Relaxed structures from a DFT study of interstitial H near the interface of Si3N4 on the polar faces of Al0.25Ga0.75N

They can include metastable forms and reference structures, such as a clean host or a free molecule. Learned potentials proposed many of the starting structures, and made any amorphous part.

A periodic cell (Al20Ga55H22N146Si50, net moment 1 μB), relaxed in r2SCAN:
293
Lattice="11.4786 0 0 -0.4415 11.4701 0 -0.3003 -0.2072 23.7841" pbc="T T T"
H 7.292 10.305 0.018
N 10.199 1.196 0.47
N 0.043 6.628 0.537
N 9.174 4.405 0.677
N 6.993 1.975 0.773
N 3.833 2.711 0.831
N 0.75 3.518 0.835
N 6.092 5.023 0.763
N 2.13 8.893 0.831
N 10.567 9.676 0.813
N 4.304 11.079 0.775
N 1.64 0.411 0.933
N 3.106 5.802 0.938
N 8.308 7.368 0.915
N 5.25 8.039 0.902
N 7.474 10.418 1.004
Ga 8.744 2.492 1.236
Al 0.409 1.672 1.346
Ga 10.144 7.854 1.328
Al 9.256 10.963 1.31
Ga 6.54 0.273 1.415
Ga 3.361 0.89 1.434
Ga 5.692 3.183 1.391
Ga 2.582 4.094 1.448
Ga 10.953 4.868 1.395
Ga 7.837 5.57 1.44
Al 4.769 6.266 1.442
Ga 1.795 7.045 1.366
Al 0.844 10.183 1.403
Ga 6.992 8.628 1.54
Ga 3.907 9.326 1.487
N 8.797 2.504 3.243
N 9.237 10.927 3.228
N 0.365 1.742 3.261
N 5.67 3.314 3.349
N 10.972 4.836 3.305
N 10.112 7.834 3.287
N 0.867 10.068 3.314
N 6.535 0.198 3.363
N 3.497 0.946 3.379
N 2.586 4.047 3.392
N 7.833 5.542 3.361
N 4.836 6.322 3.362
N 1.745 7.104 3.364
N 6.957 8.606 3.447
N 3.907 9.312 3.411
Ga 1.691 0.434 3.916
Ga 10.105 1.232 3.936
Ga 7.004 2.005 3.924
Ga 0.817 3.504 3.95
Ga 9.206 4.276 3.938
Al 3.055 5.818 3.91
Ga 10.556 9.639 3.929
Ga 3.911 2.745 3.981
Al 6.098 5.049 3.967
Ga -0.023 6.6 3.984
Ga 8.342 7.336 3.975
Al 5.226 8.071 4.008
Al 2.146 8.851 3.984
Ga 7.464 10.427 3.965
Ga 4.352 11.136 4.027
N 3.023 5.825 5.831
N 1.705 0.441 5.888
N 10.107 1.214 5.889
N 6.997 1.947 5.894
N 3.909 2.738 5.923
N 0.795 3.52 5.899
N 9.258 4.286 5.883
N 6.125 5.033 5.852
N -0.012 6.54 5.937
N 8.352 7.353 5.912
N 5.205 8.121 5.887
N 2.178 8.846 5.883
N 10.546 9.635 5.884
N 7.433 10.447 5.916
N 4.381 11.119 5.978
Al 6.558 0.204 6.527
Ga 8.77 2.488 6.504
Ga 5.683 3.251 6.527
Ga 2.583 4.038 6.515
Al 10.995 4.768 6.487
Ga 7.891 5.551 6.495
Ga 4.793 6.309 6.511
Al 1.753 7.083 6.459
Ga 10.131 7.856 6.54
Ga 6.99 8.636 6.503
Al 3.905 9.356 6.518
Ga 9.222 10.902 6.545
Ga 3.464 0.952 6.557
Ga 0.398 1.72 6.551
Ga 0.841 10.128 6.551
N 1.787 7.079 8.336
N 6.545 0.209 8.432
N 8.765 2.493 8.445
N 11.008 4.725 8.368
N 7.855 5.553 8.433
N 6.964 8.622 8.447
N 3.934 9.319 8.408
N 3.434 0.988 8.519
N 0.432 1.67 8.52
N 5.648 3.28 8.486
N 2.629 3.991 8.479
N 4.86 6.306 8.468
N 10.153 7.867 8.499
N 0.855 10.166 8.528
N 9.224 10.897 8.498
Ga 0.035 6.52 8.923
Ga 9.222 4.302 9.015
Al 6.137 5.026 9.047
Ga 8.338 7.361 9.031
Al 5.237 8.084 9.024
Ga 10.097 1.229 9.102
Ga 6.992 1.991 9.087
Al 3.918 2.742 9.096
Ga 0.865 3.48 9.129
Ga 3.06 5.795 9.087
Ga 2.164 8.831 9.106
Ga 7.436 10.406 9.089
Ga 4.319 11.122 9.061
Al 1.733 0.429 9.168
Ga 10.569 9.676 9.219
N 0.34 6.267 10.794
N 9.218 4.335 10.943
N 6.183 4.993 10.941
N 8.272 7.434 10.939
N 5.191 8.092 10.913
N 10.062 1.361 11.038
N 3.934 2.743 10.995
N 3.081 5.794 11.034
N 4.261 11.038 11.004
N 1.713 0.42 11.091
N 7.046 1.983 11.061
N 0.875 3.394 11.14
H -0.358 7.022 11.093
N 2.167 8.77 11.08
N 7.418 10.437 11.055
N 10.52 9.934 11.249
Ga 11.016 4.723 11.541
Ga 6.449 0.18 11.593
Al 8.777 2.614 11.571
Ga 5.687 3.234 11.629
Ga 7.896 5.651 11.583
Ga 4.856 6.261 11.557
Ga 6.925 8.636 11.581
Al 3.909 9.263 11.601
Ga 3.485 0.959 11.707
Al 0.367 1.644 11.656
Al 1.801 6.999 11.691
Ga 9.908 8.178 11.709
Ga 2.64 4.024 11.772
Ga 9.081 11.141 11.783
Ga 0.936 10.101 11.882
H 0.201 1.437 13.232
H 3.731 1.135 13.29
N 6.078 0.022 13.425
N 8.925 2.969 13.384
N 10.776 5.23 13.43
N 8.062 5.793 13.503
N 5.015 6.118 13.462
N 1.377 7.158 13.534
N 6.95 8.306 13.47
N 9.943 7.883 13.571
N 4.033 8.698 13.558
N 5.566 3.155 13.725
N 2.949 4.286 13.652
N 8.996 0.031 13.812
N 1.552 9.835 13.823
H -0.031 4.585 13.889
Si 9.136 4.589 13.932
H 4.234 9.635 13.949
H 6.538 3.401 13.951
Si 8.35 7.427 14.043
Si -0.241 6.873 14.099
Si 5.463 7.632 14.056
Si 4.55 4.666 14.213
H 0.425 2.662 14.28
Si 2.359 8.352 14.321
H 9.304 11.003 14.348
Si 5.575 1.356 14.446
Si 6.934 11.204 14.497
Si 8.812 1.749 14.572
N 0.533 3.409 14.978
Si 2.16 3.908 15.109
Si 0.87 10.615 15.111
N 7.234 1.406 15.152
N 1.502 0.817 15.379
N 10.643 10.661 15.533
N 9.195 4.34 15.598
N 3.352 2.744 15.705
N 8.421 7.846 15.747
N 4.635 0.47 15.772
N 10.077 1.855 15.769
N 5.657 7.669 15.766
N 6.568 10.19 15.796
N 4.695 4.842 15.947
N -0.402 6.803 15.859
Si 10.607 3.472 16.02
N 2.779 8.054 16.011
Si -0.125 0.819 16.138
Si 3.002 1.185 16.144
H 9.032 5.128 16.211
N 1.936 5.261 16.238
Si 7.003 8.6 16.311
Si 4.521 3.351 16.838
Si 9.786 7.589 16.753
Si 4.341 7.938 16.757
N 1.257 10.032 16.752
Si 5.244 10.874 16.784
H 6.406 2.074 16.927
Si 0.486 5.764 16.997
Si 3.426 5.399 17.053
Si -0.394 10.208 17.152
N 4.217 9.587 17.39
N 11.066 4.216 17.463
Si 2.481 9.177 17.455
N 5.678 2.373 17.583
H 6.798 6.054 17.694
N 2.576 1.356 17.792
N 10.277 8.923 17.795
N -0.169 0.324 17.862
N 9.389 6.435 17.945
N 6.836 0.129 18.036
N 4.031 6.707 17.956
N 7.056 8.778 18.019
N 3.473 4.01 18.053
H 2.016 0.62 18.195
N 0.594 6.754 18.438
H 8.735 2.145 18.501
Si 7.915 5.997 18.65
Si 7.352 10.368 18.743
Si 2.654 2.737 18.794
Si 10.051 3.892 18.904
Si 5.899 1.284 19.012
N 9.628 2.212 18.983
N 8.342 4.432 19.194
Si 10.558 6.516 19.226
N 2.089 8.854 19.192
Si 10.344 0.69 19.281
N 8.961 10.677 19.366
Si 10.094 9.301 19.501
Si 6.486 8.13 19.581
Si 4.259 6.281 19.677
N 4.964 -0.059 19.813
N 1.281 3.029 19.823
Si 1.592 7.271 19.793
N 10.919 4.981 19.931
N 3.797 2.308 19.981
N 5.412 4.909 20.017
N 2.55 5.862 20.13
N 7.487 6.867 20.105
N 4.878 7.926 20.13
N 6.386 2.482 20.232
N 9.89 7.774 20.173
N 6.625 9.759 20.181
Si 7.1 4.048 20.293
N 2.128 0.321 20.366
Si 1.703 10.067 20.44
Si 1.113 4.656 20.469
N -0.043 9.893 20.457
Si 4.881 3.377 20.611
Si 3.76 0.746 20.652
Si 4.767 9.741 20.662
Si 1.114 1.599 20.909
N 10.975 0.938 20.998
H -0.403 10.708 20.97
Si 8.685 7.377 21.325
N 0.695 7.372 21.415
H 0.152 8.235 21.375
N 3.124 9.879 21.534
Si 7.248 10.099 21.777
N 8.355 0.287 22.018
N 7.343 4.323 22.032
N 0.766 4.83 22.183
N 9.54 6.032 22.217
N 8.197 8.751 22.178
N 4.063 0.944 22.33
N 4.5 3.652 22.268
N 5.518 10.149 22.266
H 7.554 0.832 22.36
Si 9.799 1.257 22.375
N 1.66 2.298 22.394
N 10.102 3.037 22.377
H 5.471 6.143 22.394
Si -0.169 6.244 22.501
Si 8.953 4.405 22.686
Si 5.761 4.752 22.795
Si 4.039 10.83 22.812
Si 3.417 2.414 22.896
Si 0.364 3.351 22.896
H 1.906 8.666 23.594
H 10.212 9.445 23.573
H 7.951 7.32 23.688
H 4.981 7.893 23.665

A periodic cell (Al20Ga55H22N146Si50, charge -1), relaxed in r2SCAN:
293
Lattice="11.4786 0 0 -0.4415 11.4701 0 -0.3003 -0.2072 23.7841" pbc="T T T"
H 7.287 10.306 0.002
N 10.202 1.193 0.461
N 0.045 6.623 0.532
N 9.176 4.399 0.669
N 6.995 1.972 0.76
N 3.836 2.708 0.824
N 0.753 3.514 0.829
N 6.095 5.018 0.757
N 2.135 8.887 0.816
N 10.57 9.671 0.799
N 4.308 11.073 0.764
N 1.643 0.406 0.922
N 3.111 5.794 0.918
N 8.309 7.36 0.904
N 5.251 8.031 0.887
N 7.476 10.415 0.987
Ga 8.744 2.489 1.232
Al 0.412 1.669 1.337
Ga 10.146 7.848 1.318
Al 9.258 10.958 1.296
Ga 6.543 0.269 1.406
Ga 3.366 0.886 1.422
Ga 5.694 3.178 1.385
Ga 2.585 4.091 1.446
Ga 10.954 4.862 1.388
Ga 7.839 5.562 1.433
Al 4.77 6.259 1.436
Ga 1.802 7.037 1.353
Al 0.849 10.177 1.391
Ga 6.993 8.624 1.522
Ga 3.911 9.32 1.475
N 0.368 1.742 3.247
N 8.799 2.501 3.232
N 9.24 10.924 3.21
N 6.539 0.194 3.349
N 5.673 3.308 3.34
N 10.973 4.828 3.294
N 7.833 5.531 3.35
N 1.752 7.095 3.345
N 10.115 7.826 3.273
N 0.876 10.06 3.299
N 3.506 0.943 3.362
N 2.588 4.044 3.389
N 4.835 6.315 3.354
N 6.958 8.601 3.425
N 3.913 9.307 3.396
Ga 1.698 0.435 3.896
Ga 10.109 1.229 3.924
Ga 7.008 1.999 3.922
Ga 9.211 4.271 3.939
Al 3.055 5.814 3.917
Ga 10.56 9.635 3.911
Ga 3.915 2.74 3.978
Ga 0.817 3.501 3.953
Al 6.098 5.042 3.963
Ga -0.015 6.589 3.969
Ga 8.338 7.327 3.954
Al 5.231 8.065 3.999
Al 2.156 8.837 3.972
Ga 7.466 10.421 3.951
Ga 4.358 11.131 4.019
N 6.121 5.024 5.844
N 3.018 5.825 5.836
N 1.716 0.453 5.854
N 10.112 1.213 5.868
N 7.002 1.941 5.884
N 3.913 2.734 5.915
N 0.792 3.52 5.901
N 9.266 4.281 5.88
N -0.003 6.525 5.91
N 8.341 7.336 5.88
N 5.214 8.113 5.875
N 2.197 8.824 5.865
N 10.555 9.629 5.858
N 7.437 10.44 5.896
N 4.388 11.113 5.965
Al 6.567 0.197 6.528
Ga 0.4 1.713 6.549
Ga 8.776 2.48 6.508
Ga 5.686 3.241 6.531
Ga 2.585 4.032 6.516
Al 10.998 4.772 6.508
Ga 7.889 5.536 6.491
Ga 4.794 6.306 6.513
Al 1.741 7.076 6.483
Ga 10.127 7.827 6.479
Ga 6.999 8.631 6.5
Al 3.92 9.348 6.513
Ga 0.875 10.131 6.496
Ga 9.223 10.905 6.52
Ga 3.472 0.946 6.556
N 6.564 0.203 8.422
N 8.768 2.479 8.436
N 11.005 4.743 8.397
N 7.844 5.527 8.422
N 1.747 7.077 8.371
N 10.121 7.835 8.395
N 6.98 8.616 8.436
N 3.967 9.316 8.398
N 0.912 10.178 8.434
N 3.448 0.983 8.514
N 0.437 1.667 8.506
N 5.647 3.269 8.483
N 2.628 3.987 8.47
N 4.85 6.304 8.466
N 9.233 10.902 8.467
Ga 9.213 4.277 9.04
Al 6.125 5.016 9.047
Ga -0.019 6.542 9.017
Ga 8.337 7.338 8.999
Al 5.262 8.079 9.033
Ga 10.587 9.649 8.989
Al 1.739 0.423 9.148
Ga 10.1 1.22 9.144
Ga 7.001 1.98 9.101
Al 3.915 2.738 9.096
Ga 0.859 3.478 9.129
Ga 3.042 5.795 9.087
Ga 2.21 8.845 9.107
Ga 7.458 10.404 9.13
Ga 4.346 11.122 9.073
H 0.292 8.571 10.397
N -0.397 9.214 10.796
N 6.142 4.991 10.937
N 0.033 6.509 10.944
N 8.357 7.362 10.908
N 5.263 8.072 10.915
N 10.077 1.356 11.04
N 3.915 2.743 10.993
N 9.193 4.299 10.965
N 3.005 5.804 11.03
N 4.289 11.043 11.012
N 1.705 0.424 11.077
N 7.042 1.98 11.066
N 0.856 3.444 11.114
N 2.273 8.762 11.085
N 7.454 10.428 11.059
Ga 10.991 4.778 11.534
Ga 4.812 6.27 11.549
Ga 6.509 0.157 11.617
Al 8.79 2.558 11.608
Ga 5.677 3.222 11.624
Ga 7.868 5.609 11.583
Ga 10.11 7.78 11.591
Ga 7.035 8.63 11.567
Al 3.983 9.252 11.603
Ga 3.492 0.948 11.694
Al 0.347 1.664 11.654
Al 1.713 7.025 11.676
Ga 2.615 4.027 11.771
Ga 0.957 10.117 11.897
Ga 9.335 10.977 12.019
H 0.291 1.611 13.242
H 3.738 1.151 13.294
N 6.058 0.055 13.447
N 8.886 2.955 13.429
N 10.794 5.177 13.46
N 8.071 5.783 13.502
N 4.996 6.12 13.454
N 1.406 7.141 13.547
N 10.006 7.793 13.479
N 6.982 8.28 13.452
N 4.069 8.701 13.566
N 5.535 3.172 13.699
N 2.931 4.277 13.656
N 1.568 9.826 13.832
H 6.509 3.396 13.935
H -0.03 4.51 13.896
Si 9.133 4.573 13.945
N 8.912 0.117 14.009
Si 8.4 7.429 14
Si 5.494 7.623 14.041
H 4.27 9.638 13.956
Si -0.204 6.823 14.108
Si 4.536 4.666 14.199
H 0.421 2.655 14.302
Si 2.387 8.344 14.312
Si 5.499 1.378 14.443
H 9.225 11.047 14.465
Si 6.877 11.271 14.567
Si 8.742 1.777 14.665
N 0.537 3.382 15.029
Si 2.157 3.895 15.117
Si 0.854 10.606 15.105
N 7.122 1.476 15.223
N 1.479 0.809 15.387
N 9.197 4.349 15.619
N 10.637 10.65 15.56
N 3.354 2.725 15.706
N 8.465 7.889 15.709
N 4.587 0.439 15.789
N 10.046 1.869 15.843
N 5.684 7.653 15.76
N 6.52 10.188 15.807
N 4.69 4.828 15.94
N -0.386 6.8 15.869
Si 10.604 3.475 16.047
N 2.8 8.046 16.009
Si -0.148 0.816 16.146
Si 2.977 1.169 16.155
H 9.043 5.148 16.219
N 1.939 5.255 16.245
Si 7.022 8.607 16.286
Si 9.801 7.6 16.745
Si 4.518 3.338 16.837
Si 4.362 7.927 16.75
N 1.27 10.028 16.753
Si 5.214 10.862 16.793
H 6.372 2.045 16.902
Si 3.432 5.393 17.047
Si 0.492 5.759 17.006
Si -0.375 10.208 17.167
Si 2.489 9.159 17.449
N 4.223 9.562 17.416
N 11.067 4.225 17.485
N 5.667 2.356 17.587
H 6.8 6.049 17.689
N 2.55 1.362 17.801
N 10.298 8.919 17.807
N -0.158 0.321 17.882
N 9.388 6.447 17.939
N 6.838 0.12 18.039
N 4.045 6.696 17.952
N 7.08 8.769 18.006
N 3.475 4.006 18.054
H 1.958 0.645 18.193
N 0.599 6.748 18.447
H 8.76 2.143 18.474
Si 7.92 5.997 18.642
Si 7.359 10.361 18.733
Si 2.647 2.741 18.795
Si 10.055 3.891 18.916
Si 5.911 1.279 19.004
N 9.628 2.21 19.003
N 8.345 4.433 19.191
Si 10.557 6.518 19.221
N 2.089 8.848 19.194
Si 10.346 0.686 19.287
N 8.963 10.671 19.372
Si 10.1 9.299 19.504
Si 6.491 8.126 19.565
Si 4.263 6.279 19.67
N 4.964 -0.056 19.808
N 1.271 3.031 19.825
Si 1.595 7.269 19.798
N 10.914 4.988 19.943
N 3.778 2.316 19.994
N 5.415 4.906 20.016
N 2.554 5.861 20.134
N 7.489 6.863 20.099
N 4.884 7.922 20.124
N 6.383 2.481 20.227
N 9.893 7.771 20.177
N 6.625 9.754 20.17
Si 7.099 4.047 20.286
N 2.128 0.318 20.369
Si 1.706 10.063 20.437
Si 1.111 4.658 20.468
N -0.04 9.887 20.468
Si 3.76 0.749 20.645
Si 4.881 3.375 20.605
Si 4.771 9.739 20.65
Si 1.116 1.597 20.908
N 10.978 0.933 21.003
H -0.397 10.703 20.98
Si 8.685 7.374 21.32
N 0.699 7.37 21.422
H 0.158 8.235 21.381
N 3.129 9.874 21.529
Si 7.251 10.096 21.764
N 8.357 0.284 22.012
N 7.345 4.319 22.026
N 0.768 4.829 22.183
N 9.538 6.031 22.217
N 8.197 8.748 22.172
N 4.065 0.941 22.325
N 4.504 3.649 22.265
N 5.523 10.148 22.255
H 7.556 0.826 22.359
Si 9.801 1.255 22.37
N 1.663 2.296 22.391
N 10.105 3.035 22.371
H 5.471 6.139 22.389
Si -0.17 6.241 22.498
Si 8.954 4.402 22.68
Si 5.763 4.747 22.789
Si 4.043 10.826 22.801
Si 3.42 2.413 22.889
Si 0.367 3.349 22.892
H 1.911 8.659 23.578
H 10.216 9.439 23.559
H 7.953 7.307 23.677
H 4.979 7.879 23.65

A periodic cell (Al20Ga55H22N146Si50, charge -1), relaxed in r2SCAN:
293
Lattice="11.4786 0 0 -0.4415 11.4701 0 -0.3003 -0.2072 23.7841" pbc="T T T"
H 7.271 10.355 0.004
N 10.194 1.194 0.47
N 0.039 6.623 0.527
N 9.168 4.397 0.664
N 6.986 1.973 0.774
N 3.828 2.706 0.831
N 0.748 3.51 0.828
N 6.083 5.017 0.756
N 2.121 8.896 0.821
N 10.558 9.677 0.806
N 4.301 11.075 0.775
N 1.632 0.409 0.93
N 3.102 5.792 0.91
N 8.293 7.364 0.898
N 5.228 8.036 0.886
N 7.465 10.428 0.991
Ga 8.736 2.489 1.248
Ga 10.133 7.852 1.315
Al 9.247 10.962 1.313
Ga 6.532 0.275 1.432
Ga 3.352 0.886 1.441
Al 0.402 1.669 1.355
Ga 5.685 3.18 1.397
Ga 10.945 4.857 1.384
Ga 7.829 5.56 1.427
Al 4.757 6.261 1.439
Ga 1.798 7.042 1.352
Al 0.834 10.181 1.406
Ga 2.576 4.093 1.452
Ga 6.972 8.635 1.508
Ga 3.893 9.325 1.492
N 9.225 10.924 3.226
N 0.355 1.738 3.268
N 8.788 2.499 3.252
N 10.959 4.819 3.283
N 7.815 5.52 3.336
N 1.751 7.108 3.335
N 10.097 7.824 3.265
N 0.855 10.065 3.313
N 6.524 0.198 3.373
N 3.483 0.943 3.384
N 5.655 3.307 3.35
N 2.571 4.05 3.395
N 4.821 6.32 3.357
N 6.926 8.618 3.409
N 3.888 9.316 3.413
Ga 1.677 0.429 3.934
Ga 6.994 2.004 3.941
Al 3.04 5.821 3.926
Ga -0.016 6.581 3.942
Ga 8.299 7.327 3.919
Ga 10.542 9.629 3.93
Ga 10.096 1.225 3.954
Ga 3.895 2.744 3.99
Ga 0.799 3.505 3.969
Ga 9.199 4.278 3.95
Al 6.082 5.045 3.969
Al 5.209 8.072 4.007
Al 2.129 8.847 3.994
Ga 7.455 10.422 3.971
Ga 4.341 11.134 4.04
N 6.097 5.025 5.847
N 3.003 5.831 5.845
N 0.02 6.507 5.849
N 8.262 7.339 5.814
N 1.688 0.435 5.901
N 10.098 1.201 5.905
N 6.986 1.945 5.906
N 3.889 2.736 5.927
N 0.772 3.522 5.916
N 9.251 4.289 5.893
N 5.177 8.123 5.885
N 2.155 8.846 5.897
N 10.529 9.607 5.879
N 7.431 10.445 5.924
N 4.371 11.117 5.99
Ga 10.083 7.767 6.415
Al 6.556 0.198 6.542
Ga 8.765 2.489 6.517
Ga 5.666 3.251 6.537
Ga 2.562 4.04 6.527
Al 10.98 4.801 6.537
Ga 7.874 5.558 6.508
Ga 4.775 6.307 6.517
Al 1.712 7.081 6.481
Ga 6.974 8.626 6.495
Al 3.883 9.353 6.531
Ga 3.451 0.95 6.568
Ga 0.386 1.723 6.574
Ga 0.808 10.12 6.578
Ga 9.229 10.877 6.571
N 9.932 7.26 8.139
N 6.555 0.195 8.446
N 11.03 4.671 8.426
N 7.74 5.462 8.429
N 1.706 7.091 8.374
N 6.943 8.613 8.441
N 3.91 9.32 8.422
N 3.446 1 8.531
N 0.434 1.663 8.547
N 8.752 2.492 8.454
N 5.616 3.253 8.493
N 2.619 3.996 8.489
N 4.809 6.308 8.477
N 9.241 10.915 8.53
N 0.872 10.223 8.551
Ga 9.198 4.321 9.007
Ga -0.072 6.537 8.994
Ga 8.292 7.282 8.977
Al 5.221 8.083 9.027
Ga 10.085 1.257 9.127
Ga 6.983 1.989 9.094
Al 3.902 2.752 9.107
Ga 0.858 3.475 9.149
Al 6.066 5 9.057
Ga 3.001 5.817 9.087
Ga 2.13 8.848 9.132
Ga 7.458 10.384 9.105
Ga 4.323 11.121 9.067
Al 1.76 0.467 9.193
Ga 10.639 9.909 9.436
H 10.425 8.427 9.671
N 9.193 4.338 10.944
N -0.008 6.645 10.937
N 8.352 7.409 10.901
N 5.214 8.101 10.917
N 3.916 2.788 11.012
N 6.125 5.016 10.952
N 2.965 5.859 11.04
N 4.276 11.059 11.014
N 1.736 0.501 11.129
N 10.069 1.349 11.07
N 7.041 1.993 11.069
N 2.169 8.837 11.107
N 7.463 10.432 11.071
N 0.828 3.503 11.153
Ga 10.968 4.887 11.514
Ga 10.131 8.008 11.539
N 10.599 9.959 11.503
Ga 6.483 0.172 11.59
Al 8.783 2.616 11.577
Ga 5.683 3.252 11.638
Ga 7.873 5.653 11.564
Ga 4.783 6.286 11.554
Ga 6.999 8.611 11.554
Al 3.93 9.275 11.607
Ga 3.519 1.001 11.705
Al 0.359 1.724 11.674
Al 1.66 7.09 11.67
Ga 2.602 4.077 11.783
Ga 9.125 11.115 11.876
Ga 0.982 10.185 11.976
H 3.87 1.188 13.317
H 0.22 1.52 13.251
N 6.091 0.002 13.42
N 8.921 2.964 13.394
N 6.98 8.294 13.447
N 10.79 5.21 13.451
N 8.067 5.787 13.492
N 4.999 6.124 13.458
N 9.992 7.822 13.468
N 1.393 7.173 13.551
N 4.065 8.698 13.564
N 5.571 3.167 13.721
N 2.95 4.283 13.662
N 8.998 0.039 13.853
H -0.021 4.543 13.864
Si 9.141 4.586 13.928
N 1.629 9.859 13.869
H 6.541 3.403 13.957
Si 8.404 7.432 13.985
Si 5.495 7.628 14.039
H 4.267 9.634 13.952
Si -0.222 6.857 14.097
Si 4.554 4.668 14.208
H 0.432 2.659 14.289
Si 2.396 8.347 14.326
Si 5.533 1.343 14.406
H 9.301 11.007 14.389
Si 6.931 11.217 14.507
Si 8.797 1.757 14.589
N 0.545 3.391 15.007
N 7.208 1.413 15.148
Si 2.167 3.902 15.118
Si 0.898 10.612 15.137
N 1.509 0.817 15.389
N 10.666 10.652 15.545
N 9.196 4.337 15.6
N 3.363 2.738 15.709
N 8.466 7.875 15.704
N 4.631 0.452 15.772
N 10.072 1.851 15.784
N 5.688 7.661 15.756
N 6.575 10.188 15.795
N 4.704 4.838 15.945
N -0.386 6.803 15.862
Si 10.607 3.47 16.023
N 2.805 8.045 16.02
Si -0.121 0.818 16.139
Si 3.011 1.179 16.15
H 9.042 5.132 16.206
N 1.945 5.256 16.248
Si 7.035 8.598 16.287
Si 9.802 7.594 16.74
Si 4.533 3.346 16.835
Si 4.372 7.93 16.753
N 1.28 10.033 16.777
Si 5.252 10.867 16.778
H 6.399 2.052 16.905
Si 0.493 5.761 16.997
Si 3.439 5.396 17.052
Si -0.374 10.208 17.165
N 4.242 9.574 17.399
N 11.066 4.216 17.466
Si 2.506 9.163 17.46
N 5.687 2.361 17.576
H 6.806 6.048 17.683
N 2.585 1.354 17.797
N 10.293 8.921 17.798
N -0.159 0.325 17.869
N 9.393 6.442 17.935
N 6.849 0.123 18.033
N 4.055 6.7 17.955
N 7.082 8.769 18.006
N 3.488 4.006 18.054
H 2.019 0.621 18.198
N 0.602 6.749 18.44
H 8.745 2.14 18.492
Si 7.923 5.995 18.638
Si 7.366 10.36 18.734
Si 2.662 2.736 18.793
Si 10.055 3.889 18.902
Si 5.914 1.279 19.004
N 9.631 2.209 18.988
N 8.347 4.431 19.187
Si 10.562 6.513 19.218
N 2.106 8.843 19.197
Si 10.35 0.687 19.283
N 8.97 10.671 19.367
Si 10.103 9.295 19.5
Si 6.496 8.125 19.568
Si 4.269 6.277 19.674
N 4.973 -0.06 19.809
N 1.283 3.025 19.818
Si 1.599 7.264 19.795
N 10.921 4.98 19.929
N 3.795 2.307 19.986
N 5.418 4.903 20.016
N 2.559 5.856 20.128
N 7.492 6.86 20.095
N 4.89 7.922 20.127
N 6.391 2.48 20.224
N 9.896 7.768 20.171
N 6.632 9.754 20.171
Si 7.102 4.048 20.286
N 2.136 0.314 20.365
Si 1.713 10.059 20.438
Si 1.114 4.65 20.465
N -0.033 9.885 20.456
Si 3.768 0.743 20.65
Si 4.887 3.371 20.609
Si 4.776 9.738 20.656
Si 1.121 1.593 20.905
N 10.982 0.931 20.999
H -0.391 10.702 20.968
Si 8.689 7.368 21.318
N 0.7 7.364 21.415
H 0.159 8.228 21.375
N 3.134 9.875 21.532
Si 7.256 10.091 21.769
N 8.362 0.28 22.012
N 7.342 4.319 22.025
N 0.766 4.823 22.177
N 9.54 6.023 22.208
N 8.202 8.743 22.167
N 4.069 0.939 22.328
N 4.502 3.644 22.265
N 5.526 10.147 22.259
H 7.561 0.82 22.364
Si 9.802 1.252 22.378
N 1.665 2.293 22.388
N 10.105 3.03 22.369
H 5.468 6.136 22.387
Si -0.169 6.236 22.498
Si 8.952 4.397 22.68
Si 5.758 4.746 22.792
Si 4.046 10.826 22.812
Si 3.418 2.409 22.897
Si 0.367 3.343 22.892
H 4.942 7.883 23.65
H 1.9 8.68 23.584
H 10.206 9.454 23.566
H 7.937 7.31 23.671
